Relaxed surfaces of SrO4Ba4 (R-3m)

Miller indices refer to the conventional cell with roughly a = 3.9 Å, c = 49.4 Å. A slab's termination, or an adsorbate's site, needn't be the most stable one. Unless it was free, the lattice is the bulk crystal's, which may come from another functional.

A (0001) slab (4 Ba, 4 O and 1 Sr atoms), relaxed in r2SCAN:
9
Lattice="3.8605 0 0 -1.9303 3.3433 0 0 0 28.1404" pbc="T T F"
Ba 0 0 7.882
O 0 2.229 9.3
Ba 1.93 1.114 11.05
O 0 0 12.638
Sr 0 2.229 14.07
O 1.93 1.114 15.503
Ba 0 0 17.09
O 0 2.229 18.841
Ba 1.93 1.114 20.258

A (10-17) slab (16 Ba, 16 O and 4 Sr atoms), relaxed in r2SCAN with the first 14 atoms held:
36
Lattice="3.8605 0 0 -1.9303 18.4061 0 0 0 27.7294" pbc="T T F"
Ba 1.93 14.729 11.61
O 0 16.634 11.949
Sr 0 0 12.351
O 1.93 1.772 12.752
Ba 0 3.677 13.091
O 1.93 5.74 13.356
Ba 0 7.478 13.773
Ba 0 12.345 13.956
O 1.93 14.083 14.373
Ba 0 16.146 14.639
O 1.93 18.051 14.977
Sr 1.93 1.417 15.379
O 0 3.189 15.78
Ba 1.93 5.094 16.119
Ba 0 10.091 7.23
O 1.93 11.371 8.2
Ba 0 13.593 8.452
O 1.93 15.302 9.115
Sr 0 17.113 9.488
O 0 0.404 9.922
Ba 1.93 2.262 9.993
Ba 1.93 5.947 10.435
O 0 4.255 10.531
Ba 1.93 10.931 10.744
O 0 12.711 11.083
O 0 7.112 16.647
Ba 1.93 8.892 16.986
O 0 15.568 17.198
Ba 1.93 13.876 17.294
Ba 1.93 17.561 17.736
O 1.93 1.013 17.807
Sr 0 2.71 18.241
O 1.93 4.521 18.614
Ba 0 6.23 19.277
O 1.93 8.452 19.529
Ba 0 9.732 20.499

A (1 0 -1 13) slab (20 Ba, 20 O and 5 Sr atoms), relaxed in r2SCAN with the first 13 atoms held:
45
Lattice="3.8605 0 0 -1.9303 22.0866 0 0 0 27.2594" pbc="T T F"
O 0 18.641 11.713
Ba 1.93 16.855 11.789
Ba 1.93 12.124 12.947
O 0 10.338 13.023
Ba 1.93 8.281 13.333
O 0 6.356 13.53
Sr 1.93 4.542 13.63
O 0 2.729 13.73
Ba 1.93 0.803 13.926
O 1.93 20.834 14.237
Ba 0 19.048 14.312
O 1.93 12.531 15.546
Ba 0 14.317 15.471
Ba 1.93 7.096 7.023
O 0 5.869 8.05
Ba 1.93 3.699 8.213
O 0 1.963 8.688
Sr 1.93 0.215 8.776
Ba 0 14.829 8.803
Ba 0 18.612 8.761
O 1.93 20.41 8.937
O 1.93 16.408 9.291
Ba 0 9.804 10.202
Ba 0 6.141 10.687
O 1.93 8.206 10.712
O 1.93 4.184 10.905
O 1.93 0.554 11.195
Sr 0 2.392 11.157
Ba 1.93 20.69 11.496
Ba 0 10.482 15.763
Sr 0 6.693 16.103
O 1.93 8.531 16.065
O 1.93 4.901 16.355
O 1.93 0.879 16.547
Ba 0 2.944 16.573
Ba 1.93 21.367 17.058
O 0 14.763 17.969
O 0 10.761 18.323
Sr 1.93 8.87 18.484
Ba 1.93 12.56 18.498
Ba 1.93 16.343 18.457
O 0 7.122 18.572
Ba 1.93 5.386 19.047
O 0 3.215 19.21
Ba 1.93 1.989 20.237

A (1 0 -1 10) slab (16 Ba, 16 O and 4 Sr atoms), relaxed in r2SCAN with the first 18 atoms held:
36
Lattice="3.8605 0 0 0 20.053 0 0 0 24.6922" pbc="T T F"
Ba 1.93 10.588 10.679
O 0 12.369 10.829
Ba 1.93 14.448 10.78
O 0 16.383 10.827
Sr 1.93 18.195 10.956
Ba 1.93 1.889 11.133
O 0 3.968 11.084
O 0 20.007 11.086
Ba 1.93 5.749 11.233
Ba 0 12.446 13.459
O 1.93 14.227 13.609
Ba 0 16.306 13.559
O 1.93 18.241 13.607
Sr 0 0 13.736
O 1.93 1.812 13.865
Ba 0 3.747 13.912
O 1.93 5.826 13.863
Ba 0 7.607 14.013
Ba 0 8.95 7.483
Ba 0 12.722 7.832
O 1.93 10.485 8.138
Ba 0 3.707 8.236
O 1.93 14.502 8.24
Sr 0 16.436 8.309
Ba 0 20.032 8.275
O 1.93 2.064 8.527
O 1.93 18.165 8.495
O 0 0.03 16.197
O 0 16.131 16.165
Sr 1.93 1.759 16.383
Ba 1.93 18.216 16.418
O 0 3.693 16.452
Ba 1.93 14.488 16.456
O 0 7.71 16.554
Ba 1.93 5.473 16.86
Ba 1.93 9.245 17.209
